Relaxed structures from a DFT study of CO adsorbed on bare In0.5Ga0.5As(110)

They can include metastable forms and reference structures, such as a clean host or a free molecule. Learned potentials proposed many of the starting structures, and made any amorphous part.

A slab (As30CGa15In15O), relaxed in r2SCAN+rVV10 with the first 24 atoms held:
62
Lattice="10.1604 0 0 -0.0606 14.3474 0 0 0 26" pbc="T T F"
As 9.29 2.441 5
As 2.495 7.223 5.001
As 5.863 12.005 5.002
As 2.868 0.101 5.187
As 6.235 4.884 5.186
As 9.6 9.665 5.185
In 0.324 0.246 5.726
In 3.692 5.027 5.726
In 7.057 9.808 5.729
Ga 7.025 2.679 5.833
Ga 0.23 7.46 5.834
Ga 3.598 12.243 5.835
As 5.894 1.146 7.337
In 0.028 3.471 7.277
As 9.26 5.927 7.338
In 3.393 8.253 7.279
As 2.467 10.711 7.339
In 6.761 13.036 7.279
Ga 3.418 1.101 7.382
Ga 6.785 5.884 7.382
Ga -0.008 10.668 7.379
As 2.648 3.445 7.492
As 6.013 8.226 7.495
As 9.381 13.01 7.493
As 5.922 4.774 9.438
As 9.296 9.547 9.437
As 2.497 14.33 9.434
In 6.854 2.324 9.469
As 9.476 2.273 9.535
Ga 3.437 4.689 9.489
In 0.047 7.084 9.493
As 2.673 7.055 9.537
Ga 6.81 9.469 9.488
As 6.048 11.834 9.534
In 3.423 11.875 9.484
Ga 0.013 14.255 9.486
As 2.53 3.521 11.484
As 5.905 8.302 11.481
As 9.276 13.092 11.484
As 6.077 1.024 11.581
Ga 0.062 3.445 11.604
As 9.427 5.792 11.642
Ga 3.44 8.241 11.59
As 2.649 10.588 11.634
Ga 6.806 13.033 11.579
In 3.456 1.068 11.677
In 6.799 5.835 11.706
In 0.022 10.633 11.689
Ga 0.333 7.38 13.135
Ga 3.712 12.17 13.134
In 7.046 9.827 13.238
In 0.32 0.26 13.252
Ga 7.07 2.485 13.265
In 3.665 5.037 13.254
As 9.472 2.592 13.796
As 2.676 7.387 13.782
As 6.055 12.176 13.776
As 6.132 4.651 13.977
As 9.514 9.439 13.965
As 2.735 14.226 13.962
C 6.423 1.46 15.087
O 6.137 1.157 16.133

A slab (As30CGa15In15O), relaxed in r2SCAN+rVV10 with the first 24 atoms held:
62
Lattice="10.1604 0 0 -0.0606 14.3474 0 0 0 26" pbc="T T F"
As 9.29 2.441 5
As 2.495 7.223 5.001
As 5.863 12.005 5.002
As 2.868 0.101 5.187
As 6.235 4.884 5.186
As 9.6 9.665 5.185
In 0.324 0.246 5.726
In 3.692 5.027 5.726
In 7.057 9.808 5.729
Ga 7.025 2.679 5.833
Ga 0.23 7.46 5.834
Ga 3.598 12.243 5.835
As 5.894 1.146 7.337
In 0.028 3.471 7.277
As 9.26 5.927 7.338
In 3.393 8.253 7.279
As 2.467 10.711 7.339
In 6.761 13.036 7.279
Ga 3.418 1.101 7.382
Ga 6.785 5.884 7.382
Ga -0.008 10.668 7.379
As 2.648 3.445 7.492
As 6.013 8.226 7.495
As 9.381 13.01 7.493
As 5.928 4.763 9.435
As 9.294 9.553 9.437
As 2.499 14.333 9.439
In 6.847 2.304 9.487
As 9.473 2.271 9.535
Ga 3.443 4.691 9.483
In 0.05 7.095 9.484
As 2.674 7.054 9.533
Ga 6.811 9.479 9.48
As 6.044 11.842 9.538
In 3.419 11.874 9.487
Ga 0.013 14.251 9.49
As 2.537 3.523 11.476
As 5.906 8.309 11.453
As 9.265 13.082 11.484
As 6.075 1.02 11.639
Ga 0.072 3.46 11.588
As 9.443 5.806 11.635
Ga 3.445 8.246 11.578
As 2.638 10.585 11.633
Ga 6.8 13.015 11.605
In 3.448 1.066 11.693
In 6.814 5.857 11.681
In 0.009 10.623 11.703
Ga 7.133 2.61 13.137
Ga 0.333 7.393 13.144
Ga 3.699 12.165 13.14
In 0.303 0.259 13.241
In 3.672 5.045 13.236
In 6.974 9.756 13.316
As 9.475 2.607 13.784
As 2.686 7.392 13.776
As 6.04 12.155 13.789
As 6.143 4.668 13.962
As 9.495 9.434 13.973
As 2.712 14.22 13.967
C 5.983 8.493 15.315
O 5.759 8.068 16.331
